Relaxed point defects in Th2YSCuO5 (P4/nmm)

Each is one defect in a periodic cell, named by the atoms that it adds and removes. Nearby atoms may have rearranged, and its site needn't be the most stable one. Unless it was free, the lattice is the bulk crystal's, which may come from another functional.

Th in place of one S atom (Cu10O50S9Th21Y10, charge +1, atomic moments summing to 2.2 μB), loosely relaxed in r2SCAN:
100
Lattice="-3.9208 -7.8416 0 -7.8416 3.9208 0 0 -3.9208 -19.4059" pbc="T T T"
O -4.903 -10.782 -19.398
O -6.861 -8.817 -19.402
O -2.939 -8.826 -19.397
O -8.822 -6.861 -19.391
O -4.896 -6.86 -19.401
O -2.939 -4.901 -19.392
Th -10.784 -6.863 -17.961
Th -6.858 -6.861 -17.964
Th -2.937 -6.864 -17.962
Th -6.863 -2.941 -17.973
Th -2.941 -2.937 -17.964
O -6.861 -8.822 -16.588
O -2.938 -8.824 -16.576
O -8.822 -6.861 -16.576
O -4.898 -6.865 -16.59
O -6.861 -4.901 -16.586
O -2.939 -4.9 -16.579
O -8.82 -2.943 -16.578
O -4.904 -2.938 -16.595
O -0.98 -2.941 -16.576
O -6.865 -0.981 -16.582
Th -4.897 -8.826 -15.154
Th -4.9 -4.901 -15.165
Th -4.906 -0.977 -15.159
Th -8.822 -4.904 -15.146
Th -0.98 -4.901 -15.146
O -6.863 -8.823 -13.801
O -8.826 -6.864 -13.758
O -4.899 -6.855 -13.795
O -10.78 -4.903 -13.757
O -6.862 -4.903 -13.77
O -2.94 -4.901 -13.768
O -8.822 -2.942 -13.762
O -4.904 -2.947 -13.797
O -0.977 -2.941 -13.758
O -6.864 -0.981 -13.76
Y -6.852 -6.874 -12.666
Y -2.949 -6.86 -12.658
Y -6.852 -2.943 -12.659
Y -2.951 -2.929 -12.665
Y -10.782 -6.863 -12.629
S -4.955 -8.725 -11.164
S -4.856 -1.08 -11.161
S -8.811 -4.909 -11.054
S -4.903 -4.903 -11.126
S -8.834 -0.975 -11.055
Cu -2.942 -0.981 -9.775
Cu -8.974 -6.945 -9.72
Cu -4.939 -6.841 -9.727
Cu -10.817 -5.095 -9.733
Cu -6.818 -4.863 -9.748
Cu -2.984 -4.939 -9.749
Cu -4.868 -2.965 -9.727
Cu -8.82 -2.94 -9.739
Cu -0.836 -2.859 -9.712
Cu -6.837 -0.786 -9.717
S -6.877 -6.857 -8.337
S -2.956 -6.826 -8.324
S -6.848 -2.981 -8.322
S -2.934 -2.949 -8.337
Th -6.855 0.986 -7.332
Y -5.087 -8.579 -6.833
Y -4.899 -4.9 -6.753
Y -8.569 -4.707 -6.804
Y -9.068 -1.167 -6.809
Y -4.714 -1.223 -6.834
O -10.794 -4.931 -5.797
O -0.939 -2.96 -5.808
O -6.845 -0.943 -5.803
O -4.936 1.004 -5.8
O -4.925 -6.812 -5.58
O -6.808 -4.877 -5.57
O -2.989 -4.922 -5.571
O -4.875 -2.988 -5.579
O -8.819 -2.937 -5.551
O -2.94 -0.98 -5.559
Th -6.882 -6.847 -4.195
Th -10.802 -2.964 -4.192
Th -2.917 -2.954 -4.194
Th -6.839 -2.914 -4.191
Th -6.86 0.981 -4.124
O -4.916 -6.865 -2.809
O -10.79 -4.908 -2.832
O -6.862 -4.883 -2.809
O -2.937 -4.916 -2.807
O -8.821 -2.94 -2.794
O -4.882 -2.935 -2.81
O -6.852 -0.971 -2.833
O -2.939 -0.979 -2.796
O -8.813 0.974 -2.835
O -4.907 0.988 -2.835
Th -8.81 -4.886 -1.366
Th -4.9 -4.899 -1.377
Th -8.831 -0.994 -1.366
Th -4.884 -0.988 -1.365
Th -0.995 -0.971 -1.364
O -6.859 -0.983 -0.005
O -8.824 0.979 -0.002
O -4.898 0.982 -0.006
O -6.862 2.944 -0.002

Th in place of one S atom (Cu10O50S9Th21Y10, charge +5, atomic moments summing to 0.7 μB), loosely relaxed in r2SCAN:
100
Lattice="-3.9208 -7.8416 0 -7.8416 3.9208 0 0 -3.9208 -19.4059" pbc="T T T"
O -4.903 -10.789 -19.375
O -6.869 -8.819 -19.374
O -2.933 -8.824 -19.375
O -8.822 -6.861 -19.379
O -4.898 -6.853 -19.376
O -2.941 -4.901 -19.378
Th -6.862 -2.94 -17.959
Th -10.782 -6.862 -17.945
Th -6.861 -6.86 -17.945
Th -2.94 -6.862 -17.943
Th -2.941 -2.941 -17.944
O -6.862 -8.821 -16.561
O -2.942 -8.823 -16.564
O -8.822 -6.857 -16.564
O -4.9 -6.862 -16.568
O -6.862 -4.898 -16.583
O -2.94 -4.901 -16.564
O -8.819 -2.94 -16.571
O -4.904 -2.941 -16.587
O -0.981 -2.945 -16.563
O -6.86 -0.983 -16.584
Th -4.9 -8.83 -15.175
Th -8.825 -4.899 -15.174
Th -4.904 -4.9 -15.191
Th -0.973 -4.902 -15.174
Th -4.904 -0.975 -15.182
O -8.824 -6.855 -13.754
O -4.907 -6.867 -13.772
O -10.785 -4.905 -13.755
O -6.869 -4.897 -13.764
O -2.933 -4.906 -13.762
O -4.895 -2.935 -13.779
O -6.856 -0.976 -13.761
O -6.863 -8.822 -13.744
O -8.822 -2.94 -13.725
O -0.978 -2.948 -13.75
Y -10.781 -6.862 -12.698
Y -6.859 -6.856 -12.736
Y -2.959 -6.865 -12.738
Y -6.842 -2.937 -12.743
Y -2.945 -2.948 -12.736
S -4.9 -4.901 -11.153
S -4.856 -8.893 -10.979
S -4.945 -0.913 -10.984
S -8.974 -5.004 -10.887
S -8.669 -0.882 -10.89
Cu -8.818 -2.943 -9.986
Cu -2.994 -5.222 -9.893
Cu -6.807 -4.586 -9.892
Cu -2.941 -0.988 -9.925
Cu -8.353 -6.835 -9.786
Cu -5.249 -6.761 -9.847
Cu -10.923 -4.371 -9.78
Cu -4.557 -3.045 -9.842
Cu -1.443 -2.976 -9.784
Cu -6.719 -1.507 -9.78
S -6.816 -6.832 -8.187
S -2.987 -6.762 -8.193
S -6.813 -3.039 -8.195
S -2.984 -2.965 -8.188
Th -6.861 0.983 -7.459
Y -5.114 -8.553 -6.782
Y -8.534 -4.682 -6.758
Y -9.108 -1.196 -6.757
Y -4.687 -1.246 -6.782
Y -4.901 -4.9 -6.663
O -10.751 -5.034 -6.113
O -6.891 -0.843 -6.114
O -8.683 0.987 -6.087
O -5.039 0.977 -6.088
O -4.885 -6.832 -5.514
O -6.829 -4.912 -5.508
O -2.973 -4.887 -5.509
O -4.916 -2.967 -5.515
O -8.821 -2.939 -5.5
O -2.94 -0.979 -5.503
Th -6.823 -6.86 -4.095
Th -6.852 -2.976 -4.088
Th -10.791 -2.903 -4.088
Th -2.978 -2.94 -4.095
Th -6.861 0.981 -4.084
O -10.788 -4.92 -2.905
O -6.855 -0.959 -2.905
O -8.802 0.976 -2.901
O -4.92 0.986 -2.903
O -4.909 -6.861 -2.767
O -6.859 -4.892 -2.768
O -2.942 -4.908 -2.768
O -8.821 -2.94 -2.756
O -4.892 -2.94 -2.768
O -2.94 -0.979 -2.756
Th -8.811 -4.887 -1.32
Th -4.901 -4.9 -1.294
Th -8.832 -0.994 -1.319
Th -4.886 -0.989 -1.318
Th -0.995 -0.971 -1.318
O -6.862 -0.98 -0.016
O -8.823 0.981 -0.012
O -4.9 0.98 -0.016
O -6.861 2.941 -0.017

Th in place of one S atom (Cu10O50S9Th21Y10, charge -1, atomic moments summing to 0.7 μB), loosely relaxed in r2SCAN:
100
Lattice="-3.9208 -7.8416 0 -7.8416 3.9208 0 0 -3.9208 -19.4059" pbc="T T T"
O -4.881 -10.773 -19.386
O -6.836 -8.808 -19.4
O -8.8 -6.842 -19.391
Th -10.769 -6.85 -17.965
Th -6.845 -6.848 -17.978
Th -2.926 -6.847 -17.979
Th -6.848 -2.92 -17.98
Th -2.924 -2.923 -17.965
O -6.857 -8.804 -16.607
O -2.939 -8.808 -16.622
O -8.813 -6.857 -16.6
O -4.891 -6.843 -16.632
O -6.857 -4.883 -16.638
O -2.928 -4.885 -16.615
O -8.812 -2.923 -16.625
O -4.895 -2.915 -16.602
O -0.972 -2.928 -16.59
O -6.861 -0.967 -16.586
Th -4.914 -8.798 -15.164
Th -8.82 -4.898 -15.182
Th -4.902 -4.873 -15.174
Th -0.981 -4.889 -15.15
Th -4.903 -0.969 -15.134
O -4.913 -6.811 -13.893
O -10.776 -4.886 -13.852
O -6.876 -4.885 -13.855
O -8.829 -2.955 -13.857
O -6.868 -8.815 -13.828
O -8.828 -6.86 -13.798
O -2.957 -4.867 -13.838
O -4.917 -2.919 -13.772
O -1.003 -2.922 -13.793
O -6.865 -0.983 -13.75
Y -10.811 -6.815 -12.709
Y -2.959 -6.836 -12.69
Y -6.911 -2.994 -12.654
Y -6.852 -6.83 -12.629
Y -2.968 -2.913 -12.635
S -4.812 -8.464 -11.387
S -8.988 -1.214 -11.318
S -4.991 -4.886 -11.212
S -8.689 -5.046 -11.106
S -4.408 -1.036 -10.937
Cu -5.629 0.698 -10.194
Cu -11.634 -5.92 -10.017
Cu -5.229 -2.919 -9.961
Cu -4.646 -6.672 -9.776
Cu -8.796 -3.158 -9.772
Cu -6.822 -4.938 -9.657
Cu -6.312 -8.578 -9.586
Cu -2.567 -5.124 -9.566
Cu -7.701 -0.598 -9.546
Cu -1.529 -2.847 -8.69
S -3.579 -3.427 -8.372
S -6.963 -2.871 -8.33
S -2.871 -7.077 -8.238
S -6.735 -6.748 -8.202
Th -6.688 1.13 -7.523
Y -4.654 -1.284 -6.91
Y -4.98 -8.564 -6.751
Y -8.946 -1.128 -6.754
Y -4.886 -4.971 -6.684
Y -8.499 -4.639 -6.744
O -6.76 -0.837 -5.915
O -8.695 0.995 -5.794
O -10.706 -4.904 -5.685
O -4.866 1.059 -5.708
O -2.91 -0.999 -5.582
O -6.765 -4.854 -5.486
O -2.929 -4.919 -5.515
O -4.861 -2.965 -5.526
O -8.734 -2.9 -5.462
O -4.871 -6.821 -5.446
Th -6.874 -6.848 -4.194
Th -10.742 -2.946 -4.155
Th -6.774 -2.9 -4.159
Th -2.874 -2.946 -4.21
Th -6.8 1.011 -4.192
O -6.809 -0.947 -2.858
O -8.771 0.992 -2.852
O -4.878 -6.854 -2.753
O -10.745 -4.9 -2.81
O -6.828 -4.868 -2.782
O -2.898 -4.895 -2.781
O -4.834 -2.925 -2.786
O -2.909 -0.971 -2.804
O -4.873 1.001 -2.808
O -8.771 -2.922 -2.749
Th -8.781 -4.874 -1.363
Th -4.869 -4.894 -1.373
Th -8.797 -0.969 -1.379
Th -4.857 -0.97 -1.373
Th -0.96 -0.961 -1.38
O -2.911 -4.891 0
O -4.878 -2.922 -0.006
O -6.834 -0.963 -0.029
O -2.916 -0.963 -0.007
O -8.8 0.996 -0.022
O -4.876 0.994 -0.001
O -6.837 2.958 -0.003

Th in place of one S atom (Cu10O50S9Th21Y10, charge -3, atomic moments summing to 0.7 μB), loosely relaxed in r2SCAN:
100
Lattice="-3.9208 -7.8416 0 -7.8416 3.9208 0 0 -3.9208 -19.4059" pbc="T T T"
O -4.869 -10.77 -19.377
O -6.829 -8.806 -19.399
O -8.789 -6.841 -19.387
O -4.864 -2.923 -19.403
O -6.83 -0.959 -19.396
Th -10.75 -6.846 -17.973
Th -6.826 -6.85 -17.985
Th -2.909 -6.847 -17.987
Th -6.831 -2.918 -17.988
Th -2.906 -2.92 -17.973
O -6.832 -4.884 -16.657
O -6.829 -8.806 -16.615
O -2.911 -8.808 -16.633
O -8.789 -6.858 -16.609
O -4.867 -6.845 -16.638
O -2.898 -4.881 -16.63
O -8.789 -2.921 -16.646
O -4.872 -2.917 -16.613
O -0.947 -2.924 -16.592
O -6.834 -0.964 -16.589
Th -4.877 -8.8 -15.158
Th -8.788 -4.899 -15.2
Th -4.869 -4.877 -15.181
Th -0.944 -4.879 -15.15
Th -4.865 -0.975 -15.134
O -4.872 -6.814 -13.899
O -10.733 -4.894 -13.874
O -6.839 -4.887 -13.904
O -2.926 -4.868 -13.874
O -8.794 -2.947 -13.919
O -6.817 -8.821 -13.848
O -8.766 -6.863 -13.818
O -4.879 -2.922 -13.805
O -0.948 -2.919 -13.794
O -6.819 -0.978 -13.762
Y -10.719 -6.816 -12.689
Y -2.9 -6.849 -12.687
Y -6.907 -3.008 -12.663
Y -6.798 -6.821 -12.625
Y -2.925 -2.937 -12.639
S -4.732 -8.421 -11.36
S -9.043 -1.214 -11.382
S -8.665 -4.923 -11.267
S -5.02 -4.815 -11.261
S -4.293 -1.038 -11.032
Cu -7.783 1.725 -10.118
Cu -5.334 -2.789 -9.973
Cu -5.708 0.317 -9.97
Cu -4.674 -6.59 -9.779
Cu -8.875 -3.211 -9.781
Cu -6.884 -4.885 -9.729
Cu -6.254 -8.579 -9.53
Cu -7.913 -0.7 -9.454
Cu -2.536 -5.151 -9.427
Cu -1.656 -2.877 -8.681
S -3.74 -3.396 -8.414
S -7.034 -2.863 -8.322
S -2.866 -7.111 -8.193
S -6.615 -6.65 -8.24
Th -6.869 1.152 -7.531
Y -4.704 -1.209 -6.927
Y -8.511 -4.689 -6.772
Y -5.036 -8.518 -6.737
Y -4.896 -4.949 -6.669
Y -8.934 -1.146 -6.702
O -6.795 -0.873 -5.806
O -10.746 -4.901 -5.652
O -0.924 -2.922 -5.678
O -4.873 1.064 -5.695
O -2.952 -0.965 -5.564
O -2.944 -4.923 -5.514
O -6.771 -4.847 -5.475
O -4.868 -2.947 -5.518
O -4.888 -6.791 -5.406
O -8.754 -2.944 -5.442
Th -6.897 -6.831 -4.202
Th -10.754 -2.965 -4.173
Th -6.78 -2.879 -4.189
Th -2.872 -2.937 -4.23
Th -6.815 1.013 -4.218
O -10.746 -4.895 -2.785
O -6.833 -4.862 -2.765
O -2.903 -4.896 -2.776
O -4.844 -2.92 -2.773
O -2.913 -0.963 -2.793
O -6.813 -0.945 -2.83
O -8.778 0.998 -2.81
O -4.88 1.003 -2.791
O -4.884 -6.852 -2.73
O -8.778 -2.916 -2.736
Th -8.783 -4.871 -1.379
Th -4.863 -4.888 -1.392
Th -8.795 -0.96 -1.396
Th -4.86 -0.969 -1.39
Th -0.953 -0.962 -1.396
O -2.903 -4.889 -0.001
O -4.869 -2.92 -0.002
O -6.828 -0.961 -0.023
O -2.909 -0.961 -0.006
O -8.79 1 -0.011

Th in place of one Cu atom (Cu9O50S10Th21Y10, charge +3), loosely relaxed in r2SCAN:
100
Lattice="-3.9208 -7.8416 0 -7.8416 3.9208 0 0 -3.9208 -19.4059" pbc="T T T"
O -8.82 -6.863 -19.401
Th -10.776 -6.864 -18.022
Th -6.862 -6.859 -18.023
Th -2.941 -6.861 -18.028
Th -6.857 -2.941 -18.024
Th -2.941 -2.941 -18.029
O -6.859 -8.82 -16.608
O -2.941 -8.824 -16.607
O -8.819 -6.862 -16.587
O -4.902 -6.86 -16.617
O -6.861 -4.899 -16.608
O -2.938 -4.901 -16.617
O -8.822 -2.949 -16.614
O -4.896 -2.932 -16.613
O -0.978 -2.942 -16.619
O -6.858 -0.982 -16.608
Th -4.9 -8.821 -15.272
Th -4.893 -4.888 -15.273
Th -0.984 -4.915 -15.271
Th -8.824 -4.906 -15.245
Th -4.895 -0.975 -15.244
O -6.854 -8.824 -13.806
O -4.873 -6.854 -13.845
O -10.787 -4.897 -13.807
O -6.853 -4.902 -13.822
O -2.939 -4.902 -13.824
O -8.823 -2.944 -13.827
O -4.897 -2.937 -13.826
O -1.004 -2.947 -13.847
O -6.865 -0.98 -13.82
O -8.819 -6.861 -13.75
Y -10.859 -6.863 -12.841
Y -6.78 -6.858 -12.837
Y -2.928 -6.838 -12.772
Y -2.948 -2.966 -12.777
Y -6.861 -2.942 -12.793
S -4.908 -8.819 -11.166
S -4.87 -4.838 -11.142
S -8.802 -4.692 -11.137
S -4.92 -1.187 -11.129
S -8.845 -1.044 -11.139
Cu -4.935 -6.756 -9.892
Cu -0.947 -3.04 -9.909
Th -8.813 -6.849 -9.701
Cu -2.938 -4.899 -9.698
Cu -11.044 -4.697 -9.667
Cu -6.659 -4.645 -9.735
Cu -7.047 -1.226 -9.727
Cu -2.725 -1.225 -9.716
Cu -8.911 -2.96 -9.54
Cu -4.814 -2.917 -9.528
S -6.639 -6.869 -8.275
S -2.984 -6.836 -8.275
S -2.898 -2.972 -8.269
S -7.082 0.983 -8.282
S -6.866 -2.943 -8.222
Y -4.878 -4.91 -6.636
Y -8.817 -4.812 -6.568
Y -4.901 -1.07 -6.569
Y -8.844 -0.972 -6.636
Y -0.981 -0.98 -6.622
O -4.901 0.98 -5.669
O -4.902 -6.861 -5.586
O -10.781 -4.895 -5.595
O -6.857 -4.896 -5.598
O -2.94 -4.901 -5.589
O -4.895 -2.971 -5.558
O -8.827 -2.911 -5.558
O -0.977 -2.942 -5.587
O -6.864 -0.986 -5.601
O -2.941 -0.987 -5.592
Th -6.864 -6.859 -4.169
Th -6.857 0.978 -4.168
Th -10.795 -2.934 -4.141
Th -6.86 -2.942 -4.134
Th -2.926 -2.947 -4.141
O -4.908 -6.859 -2.8
O -10.783 -4.902 -2.806
O -6.863 -4.902 -2.804
O -2.939 -4.901 -2.795
O -8.823 -2.941 -2.789
O -4.898 -2.94 -2.791
O -6.857 -0.98 -2.805
O -2.938 -0.979 -2.806
O -8.812 0.978 -2.799
O -4.9 0.981 -2.826
Th -8.823 -4.902 -1.39
Th -4.903 -4.9 -1.385
Th -8.817 -0.982 -1.384
Th -4.898 -0.979 -1.39
Th -0.978 -0.979 -1.39
O -4.898 -6.86 -0.003
O -6.861 -4.902 -0.003
O -2.939 -4.901 -0.001
O -4.902 -2.94 -0.002
O -6.86 -0.979 -0.003
O -2.938 -0.98 -0.008
O -8.82 0.98 -0.003
O -4.899 0.98 -0.012
O -6.86 2.94 -0.004

Th in place of one Cu atom (Cu9O50S10Th21Y10, charge +2, atomic moments summing to 0.6 μB), relaxed in r2SCAN:
100
Lattice="-3.9208 -7.8416 0 -7.8416 3.9208 0 0 -3.9208 -19.4059" pbc="T T T"
O -8.82 -6.862 -19.402
Th -10.779 -6.864 -18.022
Th -6.859 -6.858 -18.022
Th -2.937 -6.865 -18.028
Th -6.859 -2.94 -18.023
Th -2.938 -2.936 -18.029
O -6.856 -8.818 -16.614
O -2.935 -8.826 -16.611
O -8.817 -6.861 -16.597
O -4.897 -6.862 -16.626
O -6.857 -4.9 -16.619
O -2.935 -4.9 -16.624
O -8.821 -2.948 -16.619
O -4.894 -2.932 -16.621
O -0.977 -2.941 -16.627
O -6.855 -0.982 -16.615
Th -4.894 -8.823 -15.26
Th -4.883 -4.893 -15.264
Th -0.983 -4.908 -15.26
Th -8.82 -4.907 -15.236
Th -4.889 -0.971 -15.235
O -4.864 -6.858 -13.857
O -1.004 -2.944 -13.857
O -6.846 -8.82 -13.817
O -8.809 -6.86 -13.766
O -10.778 -4.897 -13.813
O -6.837 -4.903 -13.848
O -2.934 -4.902 -13.824
O -8.821 -2.937 -13.848
O -4.878 -2.942 -13.846
O -6.86 -0.978 -13.84
Y -10.848 -6.866 -12.818
Y -6.773 -6.856 -12.823
Y -2.928 -6.843 -12.759
Y -2.932 -2.956 -12.759
Y -6.846 -2.938 -12.815
S -4.901 -8.819 -11.203
S -4.835 -4.885 -11.153
S -8.673 -4.658 -11.233
S -4.896 -1.214 -11.177
S -8.863 -1.022 -11.16
Cu -6.673 -4.413 -9.916
Cu -7.037 -1.481 -9.927
Cu -5.173 -6.669 -9.827
Cu -0.736 -3.129 -9.843
Th -8.909 -6.819 -9.73
Cu -2.93 -4.908 -9.728
Cu -2.561 -1.205 -9.574
Cu -3.426 -8.593 -9.508
Cu -8.997 -3.188 -9.527
Cu -4.747 -2.747 -9.497
S -2.992 -6.775 -8.253
S -2.865 -3.04 -8.256
S -6.712 -7.081 -8.22
S -6.844 -2.929 -8.205
S -7.091 1.173 -8.16
Y -4.879 -4.905 -6.66
Y -8.85 -0.967 -6.652
Y -8.843 -4.838 -6.592
Y -4.888 -1.046 -6.59
Y -0.993 -0.981 -6.601
O -4.906 -6.848 -5.575
O -10.786 -4.884 -5.556
O -6.865 -4.899 -5.616
O -2.945 -4.901 -5.578
O -4.898 -2.968 -5.567
O -0.986 -2.951 -5.556
O -8.827 -2.911 -5.569
O -6.861 -0.981 -5.609
O -2.95 -0.996 -5.555
O -4.904 0.98 -5.632
Th -6.869 -6.853 -4.175
Th -10.792 -2.93 -4.151
Th -6.864 -2.941 -4.162
Th -6.858 0.975 -4.171
Th -2.937 -2.951 -4.145
O -4.91 -6.857 -2.796
O -10.785 -4.901 -2.792
O -6.866 -4.898 -2.808
O -2.941 -4.901 -2.783
O -8.822 -2.94 -2.79
O -4.906 -2.941 -2.791
O -6.859 -0.983 -2.807
O -2.94 -0.977 -2.793
O -8.816 0.977 -2.788
O -4.902 0.982 -2.81
Th -8.826 -4.9 -1.39
Th -4.905 -4.9 -1.384
Th -8.817 -0.982 -1.382
Th -4.899 -0.98 -1.391
Th -0.981 -0.979 -1.387
O -4.899 -6.86 -0.005
O -6.863 -4.899 -0.007
O -2.94 -4.903 -0.001
O -4.901 -2.94 -0.005
O -6.859 -0.98 -0.007
O -2.941 -0.98 -0.004
O -8.82 0.98 -0.003
O -4.9 0.98 -0.01
O -6.86 2.941 -0.002

Th in place of one Y atom (Cu20O100S20Th41Y19, charge +1), loosely relaxed in r2SCAN:
200
Lattice="-3.9208 11.7623 0 -11.7623 -3.9208 0 3.9208 0 19.4059" pbc="T T T"
O -8.825 -2.94 0.003
O -10.783 -0.982 0.004
O -0.978 0.98 0.002
O -14.703 6.864 0.003
Th -10.783 -2.94 1.402
Th -10.782 0.982 1.393
Th -6.86 0.983 1.39
Th -2.943 0.981 1.393
Th -10.78 4.9 1.39
Th -6.861 4.901 1.39
Th -2.944 4.902 1.39
Th -10.781 8.822 1.393
Th -6.863 8.819 1.39
Th -2.941 8.82 1.393
O -8.82 -2.939 2.829
O -10.784 -0.978 2.829
O -6.865 -0.978 2.814
O -2.937 -0.982 2.814
O -12.745 0.977 2.814
O -8.821 0.978 2.814
O -4.9 0.979 2.81
O -0.982 0.979 2.829
O -10.784 2.939 2.811
O -6.863 2.941 2.81
O -2.939 2.942 2.814
O -12.741 4.904 2.814
O -8.822 4.902 2.81
O -4.901 4.9 2.81
O -14.702 6.86 2.829
O -10.785 6.86 2.814
O -6.861 6.862 2.81
O -2.94 6.863 2.811
O -8.824 8.823 2.81
O -4.903 8.824 2.814
Th -8.812 -0.967 4.206
Th -4.901 -0.98 4.213
Th -12.743 2.941 4.213
Th -8.822 2.948 4.215
Th -4.908 2.941 4.215
Th -0.993 2.951 4.206
Th -12.73 6.852 4.206
Th -8.815 6.861 4.215
Th -4.901 6.855 4.215
Th -4.911 10.77 4.206
O -6.866 -0.987 5.624
O -2.935 -0.973 5.624
O -8.834 0.979 5.623
O -4.913 0.978 5.621
O -6.867 2.94 5.621
O -2.939 2.929 5.623
O -10.785 2.953 5.62
O -12.75 4.907 5.623
O -8.823 4.907 5.621
O -4.9 4.895 5.621
O -0.973 4.896 5.623
O -2.938 6.849 5.62
O -10.784 6.874 5.623
O -6.856 6.863 5.621
O -8.809 8.825 5.62
O -4.889 8.824 5.623
O -8.835 -2.939 5.658
O -10.783 -0.993 5.658
O -0.967 0.98 5.66
O -2.94 10.796 5.658
Y -10.784 1.026 6.747
Y -6.871 0.985 6.737
Y -2.987 0.978 6.747
Y -10.778 4.91 6.737
Y -6.861 4.901 6.735
Y -2.945 4.892 6.736
Y -10.736 8.824 6.747
Y -6.852 8.817 6.737
Y -2.939 8.776 6.746
Th 0.98 0.981 6.874
S -8.821 -0.977 8.331
S -4.901 -0.979 8.298
S -8.825 2.943 8.296
S -4.9 2.938 8.297
S -0.979 2.946 8.33
S -12.74 6.86 8.329
S -8.821 6.866 8.297
S -4.897 6.86 8.296
S -0.98 6.863 8.294
S -4.898 10.78 8.332
Cu -8.785 -2.94 9.747
Cu -6.847 -0.975 9.709
Cu -2.953 -0.985 9.708
Cu -10.782 -0.94 9.75
Cu -8.822 1.004 9.708
Cu -4.91 0.984 9.699
Cu -1.015 0.984 9.745
Cu -6.86 2.944 9.699
Cu -2.955 2.945 9.708
Cu -10.78 2.954 9.698
Cu -8.821 4.903 9.7
Cu -4.904 4.901 9.7
Cu -0.985 4.923 9.709
Cu -2.941 6.85 9.698
Cu -10.766 6.86 9.708
Cu -6.86 6.858 9.698
Cu -8.814 8.819 9.699
Cu -4.9 8.799 9.707
Cu -0.977 8.803 9.708
Cu -2.933 10.745 9.751
S -6.847 -2.937 11.093
S -10.785 0.999 11.091
S -6.866 0.981 11.085
S -2.954 0.978 11.09
S 0.981 0.982 11.07
S -10.783 4.906 11.086
S -6.862 4.902 11.081
S -2.941 4.899 11.085
S -6.857 8.821 11.084
S -2.938 8.805 11.091
Y -8.817 -0.977 12.663
Y -4.902 -0.98 12.661
Y -0.984 -0.983 12.662
Y -8.82 2.943 12.659
Y -4.904 2.942 12.659
Y -0.983 2.944 12.662
Y -12.738 6.859 12.664
Y -8.82 6.861 12.66
Y -4.903 6.861 12.659
Y -0.979 6.862 12.661
O -8.821 -2.94 13.768
O -6.861 -0.98 13.773
O -2.942 -0.98 13.769
O -8.821 0.981 13.769
O -4.902 0.981 13.767
O -0.98 0.98 13.764
O -10.781 2.942 13.768
O -6.862 2.942 13.767
O -2.942 2.941 13.767
O 0.981 2.941 13.764
O -8.821 4.902 13.767
O -4.902 4.902 13.766
O -0.98 4.902 13.768
O -10.781 6.862 13.772
O -6.862 6.862 13.768
O -2.941 6.862 13.766
O -8.821 8.822 13.77
O -4.902 8.822 13.769
O -0.979 8.822 13.77
O -2.94 10.783 13.764
Th -6.861 -2.94 15.174
Th -6.861 0.981 15.172
Th -2.941 0.981 15.17
Th 0.98 0.98 15.169
Th -10.781 4.901 15.172
Th -6.862 4.902 15.17
Th -2.941 4.902 15.169
Th 0.981 4.902 15.17
Th -6.862 8.822 15.172
Th -2.941 8.822 15.17
O -6.862 -0.98 16.586
O -2.942 -0.98 16.581
O -8.822 0.98 16.581
O -4.902 0.98 16.58
O -0.98 0.981 16.577
O 2.941 0.98 16.583
O -6.862 2.941 16.58
O -2.941 2.941 16.578
O 0.981 2.94 16.579
O -8.822 4.902 16.581
O -4.902 4.902 16.578
O -0.98 4.902 16.578
O -10.783 6.863 16.586
O -6.863 6.863 16.58
O -2.941 6.863 16.577
O 0.98 6.862 16.58
O -8.823 8.822 16.585
O -4.901 8.822 16.58
O -0.98 8.823 16.581
O -2.94 10.783 16.579
Th -8.823 -0.979 17.988
Th -4.9 -0.979 17.989
Th -0.981 -0.98 17.984
Th -8.822 2.941 17.985
Th -4.9 2.941 17.984
Th -0.98 2.942 17.983
Th -8.821 6.861 17.989
Th -4.901 6.861 17.984
Th -0.982 6.862 17.984
Th -0.982 10.782 17.988
O -2.941 -0.981 19.401
O 0.98 -0.979 19.401
O -8.822 0.981 19.401
O -4.903 0.98 19.4
O -0.979 0.98 19.398
O -6.862 2.94 19.399
O -2.94 2.94 19.397
O 0.98 2.94 19.4
O -8.823 4.901 19.401
O -4.902 4.901 19.397
O -0.98 4.902 19.397
O -6.862 6.863 19.401
O -2.941 6.863 19.397
O 0.98 6.863 19.399
O -4.902 8.822 19.398
O -0.98 8.823 19.4
